Relaxed structures: Fm-3m ZrO2(110) on Amm2 BaTiO3(010)

4 cells of ZrO2(110) on 3 of BaTiO3(010), with [1-10] along [10-1]; the film is strained by −3.1% and −4.3% in the plane and +3.2% along its normal. The learned potential PET-MAD placed the film on the substrate, for up to three pairs of terminations. DFT then relaxed up to 6 Å on each side of the interface, with the rest of the substrate held and the rest of the film rigid, and the same atoms of each slab alone.

The interface (21 Ba, 151 O, 21 Ti and 44 Zr atoms), relaxed in r2SCAN+rVV10:
237
Lattice="3.9716 5.6833 0 -7.9432 5.6833 0 0 0 53.76" pbc="T T F"
O -5.959 7.101 6.864
O -1.988 7.101 6.864
O 1.984 7.101 6.864
Ba 0.003 0.006 7.924
Ba -3.968 5.689 7.924
Ba 0.003 5.689 7.924
O -3.977 3.015 8.021
O -0.005 3.015 8.021
O -3.977 8.698 8.021
Ti -1.976 2.628 8.107
Ti -5.948 8.311 8.107
Ti -1.976 8.311 8.107
O -5.961 4.432 9.408
O -1.989 4.432 9.408
O 1.982 4.432 9.408
O -1.985 1.513 9.527
O -5.957 7.196 9.527
O -1.985 7.196 9.527
O -0.003 0.065 10.857
Ba -3.969 2.854 10.907
Ba 0.003 2.854 10.907
Ti -5.951 5.599 10.853
Ti -1.98 5.599 10.853
Ti 1.992 5.599 10.853
O -3.975 5.748 10.857
O -0.003 5.748 10.857
Ba -3.969 8.537 10.907
O -1.986 1.513 12.317
O -5.957 4.354 12.271
O -1.986 4.354 12.271
O 1.986 4.354 12.271
O -5.957 7.196 12.317
O -1.986 7.196 12.317
Ba 0 0.007 13.711
Ti -1.986 2.783 13.711
O -3.972 2.919 13.711
O 0 2.919 13.711
Ba -3.972 5.691 13.711
Ba 0 5.691 13.711
Ti -5.957 8.466 13.711
Ti -1.986 8.466 13.711
O -3.972 8.603 13.711
O -1.986 1.513 15.105
O -5.957 7.196 15.105
O -1.986 7.196 15.105
O -5.957 4.354 15.151
O -1.986 4.354 15.151
O 1.986 4.354 15.151
O 0 0.078 16.545
Ba -3.972 2.849 16.545
Ba 0 2.849 16.545
Ti -5.957 5.625 16.545
Ti -1.986 5.625 16.545
Ti 1.986 5.625 16.545
O -3.972 5.761 16.545
O 0 5.761 16.545
Ba -3.972 8.532 16.545
O -5.957 4.354 17.939
O -1.986 4.354 17.939
O 1.986 4.354 17.939
O -1.986 1.513 17.985
O -5.957 7.196 17.985
O -1.986 7.196 17.985
Ba 0 0.007 19.379
Ti -1.986 2.783 19.379
O -3.972 2.919 19.379
O 0 2.919 19.379
Ba -3.972 5.691 19.379
Ba 0 5.691 19.379
Ti -5.957 8.466 19.379
Ti -1.986 8.466 19.379
O -3.972 8.603 19.379
O -1.987 1.542 20.784
O -5.942 4.317 20.846
O -1.976 4.353 20.813
O 1.983 4.361 20.819
O -5.942 7.187 20.75
O -1.983 7.157 20.779
Ti -2.043 5.673 22.129
O 0.029 0.066 22.222
Ba 0.022 2.83 22.2
Ba -3.974 2.862 22.151
O -3.911 5.727 22.221
O 0.018 5.749 22.199
Ba -4.001 8.559 22.191
Ti 1.893 5.612 22.264
Ti -6.014 5.677 22.293
O 1.956 4.306 23.573
O -1.943 4.353 23.606
O -5.919 7.15 23.555
O -1.976 7.109 23.611
O -5.968 4.386 23.724
O 1.932 7.089 23.787
O -4.015 2.948 24.817
Ti -1.971 3.019 24.852
Ti -1.877 8.387 24.87
Ba -0.006 0.065 25.036
O -0.109 2.895 25.02
O -3.925 8.538 24.995
Ti -5.839 8.533 25.108
Ba 0.037 5.575 25.334
Ba -3.958 5.802 25.265
O 2.138 4.292 26.286
O -6.08 7.13 26.279
O -2.307 4.021 26.404
O -1.699 7.358 26.398
O -7.924 5.697 27.721
Zr -2.891 4.211 28.349
Zr 2.799 4.216 28.302
O -0.85 5.177 28.325
Zr -6.758 7.196 28.303
O 0.861 3.465 28.381
O -4.989 3.771 28.366
O -3.112 6.226 28.353
Zr -1.098 7.184 28.368
O 1.005 7.628 28.363
O -4.823 7.942 28.392
O 2.015 5.138 29.951
O -5.998 6.283 29.97
O -0.057 1.998 30.149
O -1.982 3.622 30.129
Zr -0.014 4.326 30.065
Zr -3.962 7.077 30.084
O -2.001 7.794 30.139
O -3.926 9.417 30.162
Zr -2.103 1.517 30.275
Zr -5.849 4.209 30.284
O -3.925 5.006 30.396
O -0.066 6.403 30.384
O 1.013 3.623 31.941
Zr 0.949 1.456 32.002
O -4.983 7.782 31.955
Zr -4.923 9.95 32.011
O -2.925 2.21 32.07
Zr -2.972 4.336 32.115
O -1.001 4.92 32.111
O -6.88 5.036 32.078
O 2.908 6.37 32.073
O -2.97 6.482 32.111
Zr -1.002 7.067 32.118
O -1.049 9.192 32.075
Zr -1.988 1.44 33.918
O 0.02 2.143 33.919
O -2.01 3.58 33.918
Zr -5.96 4.282 33.918
Zr -0.002 4.282 33.918
O -3.952 4.984 33.919
O 2.006 4.984 33.919
O -5.982 6.422 33.918
O -0.024 6.422 33.918
Zr -3.974 7.123 33.918
O -1.966 7.826 33.919
O -3.996 9.264 33.918
O -1.017 0.739 35.772
Zr 0.991 1.44 35.771
O -2.959 2.143 35.772
O -4.989 3.58 35.772
O 0.969 3.58 35.772
Zr -2.981 4.282 35.771
Zr 2.977 4.282 35.771
O -6.93 4.984 35.772
O -0.973 4.984 35.772
O -3.003 6.422 35.772
Zr -0.995 7.123 35.771
O -4.945 7.826 35.772
Zr -1.988 1.44 37.624
O 0.02 2.143 37.625
O -2.01 3.58 37.625
Zr -5.96 4.282 37.624
Zr -0.002 4.282 37.624
O -3.952 4.984 37.625
O 2.006 4.984 37.625
O -5.982 6.422 37.625
O -0.024 6.422 37.625
Zr -3.974 7.123 37.624
O -1.966 7.826 37.625
O -3.996 9.264 37.625
O -1.017 0.739 39.478
Zr 0.991 1.44 39.477
O -2.959 2.143 39.478
O -4.989 3.58 39.478
O 0.969 3.58 39.478
Zr -2.981 4.282 39.477
Zr 2.977 4.282 39.477
O -6.93 4.984 39.478
O -0.973 4.984 39.478
O -3.003 6.422 39.478
Zr -0.995 7.123 39.477
O -4.945 7.826 39.478
Zr -1.988 1.44 41.331
O 0.02 2.143 41.331
O -2.01 3.58 41.331
Zr -5.96 4.282 41.331
Zr -0.002 4.282 41.331
O -3.952 4.984 41.331
O 2.006 4.984 41.331
O -5.982 6.422 41.331
O -0.024 6.422 41.331
Zr -3.974 7.123 41.331
O -1.966 7.826 41.331
O -3.996 9.264 41.331
Zr 0.992 1.439 43.11
Zr -2.979 4.281 43.11
Zr 2.978 4.281 43.11
Zr -0.993 7.122 43.11
O -1.008 0.733 43.175
O -2.953 2.139 43.176
O -4.98 3.575 43.175
O 0.978 3.575 43.175
O -6.924 4.981 43.176
O -0.967 4.981 43.176
O -2.994 6.416 43.175
O -4.938 7.822 43.176
O 0.008 2.151 45.021
O -2.012 3.583 45.016
O -3.963 4.992 45.021
O 1.994 4.992 45.021
O -5.983 6.425 45.016
O -0.026 6.425 45.016
O -1.977 7.834 45.021
O -3.998 9.267 45.016
Zr -1.991 1.443 45.184
Zr -5.963 4.284 45.184
Zr -0.006 4.284 45.184
Zr -3.977 7.126 45.184
Zr 0.987 1.441 46.663
Zr -2.984 4.283 46.663
Zr 2.973 4.283 46.663
Zr -0.998 7.125 46.663
O -0.989 0.716 46.927
O -2.983 2.16 46.92
O -4.96 3.558 46.927
O 0.997 3.557 46.927
O -6.955 5.002 46.92
O -0.997 5.002 46.92
O -2.975 6.399 46.927
O -4.969 7.843 46.92

The strained slab of Fm-3m ZrO2(110) alone (88 O and 44 Zr atoms), relaxed in r2SCAN+rVV10:
132
Lattice="3.9716 5.6833 0 -7.9432 5.6833 0 0 0 33.6" pbc="T T F"
O -0.504 0.364 7.127
O -4.475 3.205 7.126
O -0.798 4.848 7.641
O -4.771 7.689 7.641
O 1.233 3.388 7.8
O -2.738 6.23 7.799
Zr -2.827 4.083 7.943
Zr -6.798 6.924 7.943
Zr -0.759 7.037 7.937
Zr -4.731 9.879 7.937
O -2.646 1.919 8.039
O -6.617 4.76 8.039
Zr 0.183 4.149 9.331
Zr -3.789 6.991 9.331
O -3.949 4.741 9.55
O 2.231 5.057 9.544
O -1.741 7.899 9.544
O 0.022 1.899 9.55
O -1.81 3.629 9.791
O -0.009 6.214 9.787
O -5.782 6.47 9.79
O -3.981 9.056 9.786
Zr -2.011 1.451 9.875
Zr -5.982 4.292 9.875
O 0.898 3.627 11.392
O -3.074 6.468 11.391
O -3.018 2.179 11.545
O -6.99 5.02 11.545
Zr 1.023 1.477 11.6
Zr 2.946 4.231 11.604
Zr -2.948 4.319 11.599
Zr -1.026 7.073 11.604
O -1.048 0.755 11.661
O -5.019 3.597 11.661
O -1.071 5.05 11.797
O -5.042 7.891 11.797
Zr -1.988 1.436 13.451
O 0.02 2.139 13.452
O -2.01 3.576 13.452
Zr -5.959 4.278 13.451
Zr -0.002 4.278 13.451
O -3.951 4.98 13.452
O 2.006 4.98 13.452
O -5.981 6.418 13.452
O -0.024 6.418 13.452
Zr -3.973 7.12 13.451
O -1.966 7.822 13.452
O -3.996 9.26 13.452
O -1.017 0.735 15.305
Zr 0.991 1.436 15.305
O -2.959 2.139 15.305
O -4.989 3.576 15.305
O 0.969 3.576 15.305
Zr -2.98 4.278 15.305
Zr 2.977 4.278 15.305
O -6.93 4.98 15.305
O -0.973 4.98 15.305
O -3.003 6.418 15.305
Zr -0.995 7.12 15.305
O -4.944 7.822 15.305
Zr -1.988 1.436 17.158
O 0.02 2.139 17.159
O -2.01 3.576 17.158
Zr -5.959 4.278 17.158
Zr -0.002 4.278 17.158
O -3.951 4.98 17.159
O 2.006 4.98 17.159
O -5.981 6.418 17.158
O -0.024 6.418 17.158
Zr -3.973 7.12 17.158
O -1.966 7.822 17.159
O -3.996 9.26 17.158
O -1.017 0.735 19.012
Zr 0.991 1.436 19.011
O -2.959 2.139 19.012
O -4.989 3.576 19.012
O 0.969 3.576 19.012
Zr -2.98 4.278 19.011
Zr 2.977 4.278 19.011
O -6.93 4.98 19.012
O -0.973 4.98 19.012
O -3.003 6.418 19.012
Zr -0.995 7.12 19.011
O -4.944 7.822 19.012
Zr -1.988 1.436 20.864
O 0.02 2.139 20.865
O -2.01 3.576 20.865
Zr -5.959 4.278 20.864
Zr -0.002 4.278 20.864
O -3.951 4.98 20.865
O 2.006 4.98 20.865
O -5.981 6.418 20.865
O -0.024 6.418 20.865
Zr -3.973 7.12 20.864
O -1.966 7.822 20.865
O -3.996 9.26 20.865
Zr 0.993 1.435 22.644
Zr -2.979 4.277 22.644
Zr 2.978 4.277 22.644
Zr -0.993 7.118 22.644
O -1.008 0.729 22.709
O -2.952 2.135 22.71
O -4.979 3.571 22.709
O 0.978 3.571 22.709
O -6.924 4.977 22.71
O -0.967 4.977 22.71
O -2.994 6.412 22.709
O -4.938 7.818 22.71
O -2.012 3.579 24.55
O -5.983 6.421 24.55
O -0.026 6.421 24.55
O -3.997 9.263 24.55
O 0.009 2.147 24.554
O -3.963 4.989 24.554
O 1.995 4.989 24.554
O -1.977 7.83 24.554
Zr -1.991 1.439 24.718
Zr -5.963 4.28 24.718
Zr -0.005 4.28 24.718
Zr -3.977 7.122 24.718
Zr 0.988 1.437 26.197
Zr -2.984 4.279 26.197
Zr 2.974 4.279 26.197
Zr -0.998 7.121 26.197
O -0.989 0.712 26.461
O -2.983 2.156 26.454
O -4.96 3.554 26.461
O 0.997 3.554 26.461
O -6.955 4.998 26.454
O -0.997 4.998 26.454
O -2.974 6.395 26.461
O -4.969 7.839 26.454
